Relaxed surfaces of GaMn3V2 (P-3m1)

Miller indices refer to the conventional cell with roughly a = 4.3 Å, c = 5.2 Å. A slab's termination, or an adsorbate's site, needn't be the most stable one. Unless it was free, the lattice is the bulk crystal's, which may come from another functional.

A (11-20) slab (5 Ga, 15 Mn and 10 V atoms, net moment 17.7 μB), relaxed in RPBE:
30
Lattice="5.0792 0 0 0 7.1469 0 0 0 22.8125" pbc="T T F"
Ga 0 0 6.983
Mn 1.016 2.37 7.245
Mn 4.063 4.777 7.245
Mn 2.54 0 7.319
V 3.488 2.33 7.257
V 1.592 4.816 7.257
V 1.636 1.191 9.328
Mn 4.157 1.191 9.304
Ga 0 3.573 9.323
Mn 2.54 3.573 9.299
Mn 0.922 5.956 9.304
V 3.444 5.956 9.328
Ga 0 0 11.406
Mn 2.54 0 11.406
Mn 0.949 2.384 11.406
V 3.45 2.386 11.406
V 1.629 4.761 11.406
Mn 4.13 4.762 11.406
V 1.636 1.191 13.485
Mn 4.157 1.191 13.509
Ga 0 3.573 13.489
Mn 2.54 3.573 13.513
Mn 0.922 5.956 13.509
V 3.444 5.956 13.485
Mn 2.54 0 15.493
V 3.488 2.33 15.555
Mn 1.016 2.37 15.568
V 1.592 4.816 15.555
Mn 4.063 4.777 15.568
Ga 0 0 15.83

A (11-20) slab with H added as an adsorbate (10 Ga, 1 H, 30 Mn and 20 V atoms, net moment 35.8 μB), relaxed in RPBE with the first 36 atoms held:
61
Lattice="5.0792 7.1469 0 -5.0792 7.1469 0 0 0 22.8125" pbc="T T F"
Ga 0 0 5.733
Ga 0 7.147 5.733
V -1.592 2.33 6.007
Mn 1.016 2.37 5.995
Mn -1.016 4.777 5.995
V 1.592 4.816 6.007
V -1.592 9.477 6.007
Mn 1.016 9.517 5.995
Mn -1.016 11.923 5.995
V 1.592 11.963 6.007
Mn -2.54 7.147 6.069
Mn 2.54 7.147 6.069
Mn -2.54 3.573 8.049
Mn 2.54 3.573 8.049
Ga 0 3.573 8.073
Mn -4.157 5.956 8.054
V -1.636 5.956 8.078
Mn 0.922 5.956 8.054
V 3.444 5.956 8.078
V -3.444 8.338 8.078
Mn -0.922 8.338 8.054
V 1.636 8.338 8.078
Mn 4.157 8.338 8.054
Ga 0 10.72 8.073
Ga 0 0 10.156
V -1.629 2.386 10.156
Mn 0.949 2.384 10.156
Mn -0.949 4.762 10.156
V 1.629 4.761 10.156
Mn -2.54 7.147 10.156
Ga 0 7.147 10.156
Mn 2.54 7.147 10.156
V -1.629 9.532 10.156
Mn 0.949 9.531 10.156
Mn -0.949 11.909 10.156
V 1.629 11.908 10.156
Ga 0 3.574 12.225
V -1.636 5.959 12.234
V 3.442 5.955 12.241
V -3.443 8.335 12.235
V 1.637 8.34 12.241
Ga 0 10.72 12.238
Mn -2.539 3.576 12.268
Mn -4.153 5.955 12.255
Mn 0.923 5.954 12.263
Mn -0.926 8.339 12.255
Mn 4.156 8.34 12.263
Mn -2.54 10.718 12.268
V -1.596 2.338 14.331
Mn 1 2.383 14.323
Mn -0.999 4.765 14.323
V 1.596 4.809 14.331
Mn -2.539 7.147 14.253
Mn 2.54 7.147 14.255
V -1.603 9.478 14.31
Mn 1.01 9.524 14.323
Mn -1.009 11.918 14.322
V 1.604 11.964 14.31
Ga -5.072 7.147 14.557
Ga -0.006 7.148 14.557
H 0.004 3.578 15.325

A (11-20) slab with N added as an adsorbate (10 Ga, 30 Mn, 1 N and 20 V atoms, net moment 34.6 μB), relaxed in RPBE with the first 36 atoms held:
61
Lattice="5.0792 7.1469 0 -5.0792 7.1469 0 0 0 22.8125" pbc="T T F"
Ga 0 0 5.733
Ga 0 7.147 5.733
V -1.592 2.33 6.007
Mn 1.016 2.37 5.995
Mn -1.016 4.777 5.995
V 1.592 4.816 6.007
V -1.592 9.477 6.007
Mn 1.016 9.517 5.995
Mn -1.016 11.923 5.995
V 1.592 11.963 6.007
Mn -2.54 7.147 6.069
Mn 2.54 7.147 6.069
Mn -2.54 3.573 8.049
Mn 2.54 3.573 8.049
Ga 0 3.573 8.073
Mn -4.157 5.956 8.054
V -1.636 5.956 8.078
Mn 0.922 5.956 8.054
V 3.444 5.956 8.078
V -3.444 8.338 8.078
Mn -0.922 8.338 8.054
V 1.636 8.338 8.078
Mn 4.157 8.338 8.054
Ga 0 10.72 8.073
Ga 0 0 10.156
V -1.629 2.386 10.156
Mn 0.949 2.384 10.156
Mn -0.949 4.762 10.156
V 1.629 4.761 10.156
Mn -2.54 7.147 10.156
Ga 0 7.147 10.156
Mn 2.54 7.147 10.156
V -1.629 9.532 10.156
Mn 0.949 9.531 10.156
Mn -0.949 11.909 10.156
V 1.629 11.908 10.156
Ga 0 3.573 12.241
Mn 0.908 5.954 12.246
V 3.435 5.968 12.21
V 1.644 8.325 12.209
Mn 4.17 8.339 12.245
Ga -0.001 10.72 12.193
Mn 2.544 3.58 12.29
Mn -4.169 5.952 12.287
V -1.651 5.952 12.255
V -3.429 8.341 12.255
Mn -0.911 8.341 12.287
Mn 2.534 10.713 12.29
Mn 2.539 7.147 14.184
V -1.579 2.317 14.286
Mn 1.032 2.362 14.319
Mn -1.033 4.783 14.32
V 1.578 4.828 14.286
Mn -2.54 7.146 14.282
Mn 1.111 9.371 14.3
V -1.508 9.537 14.329
V 1.507 11.902 14.329
Mn -1.114 12.069 14.301
Ga -0.004 0.03 14.577
Ga 0.003 7.115 14.578
N -0.002 10.719 14.984

A (11-20) slab with N added as an adsorbate (10 Ga, 30 Mn, 1 N and 20 V atoms, net moment 34.1 μB), relaxed in RPBE with the first 36 atoms held:
61
Lattice="5.0792 7.1469 0 -5.0792 7.1469 0 0 0 22.8125" pbc="T T F"
Ga 0 0 5.733
Ga 0 7.147 5.733
V -1.592 2.33 6.007
Mn 1.016 2.37 5.995
Mn -1.016 4.777 5.995
V 1.592 4.816 6.007
V -1.592 9.477 6.007
Mn 1.016 9.517 5.995
Mn -1.016 11.923 5.995
V 1.592 11.963 6.007
Mn -2.54 7.147 6.069
Mn 2.54 7.147 6.069
Mn -2.54 3.573 8.049
Mn 2.54 3.573 8.049
Ga 0 3.573 8.073
Mn -4.157 5.956 8.054
V -1.636 5.956 8.078
Mn 0.922 5.956 8.054
V 3.444 5.956 8.078
V -3.444 8.338 8.078
Mn -0.922 8.338 8.054
V 1.636 8.338 8.078
Mn 4.157 8.338 8.054
Ga 0 10.72 8.073
Ga 0 0 10.156
V -1.629 2.386 10.156
Mn 0.949 2.384 10.156
Mn -0.949 4.762 10.156
V 1.629 4.761 10.156
Mn -2.54 7.147 10.156
Ga 0 7.147 10.156
Mn 2.54 7.147 10.156
V -1.629 9.532 10.156
Mn 0.949 9.531 10.156
Mn -0.949 11.909 10.156
V 1.629 11.908 10.156
Ga 0.004 3.556 12.236
Mn 2.54 3.573 12.246
Mn -4.177 5.972 12.247
V -1.641 5.98 12.235
V 3.438 5.953 12.218
V -3.438 8.341 12.218
V 1.641 8.314 12.234
Mn 4.177 8.322 12.247
Ga -0.004 10.738 12.235
Mn -2.54 3.573 12.31
Mn 0.9 5.945 12.26
Mn -0.9 8.348 12.26
Mn 2.542 7.089 14.215
Mn -2.541 7.204 14.215
V -1.432 2.104 14.317
Mn 1.067 2.35 14.269
Mn -1.024 4.773 14.291
V 1.579 4.815 14.285
V -1.579 9.478 14.285
Mn 1.024 9.521 14.291
Mn -1.067 11.943 14.269
V 1.432 12.19 14.317
Ga 0 7.147 14.58
Ga 0 0 14.703
N -2.54 3.574 14.687
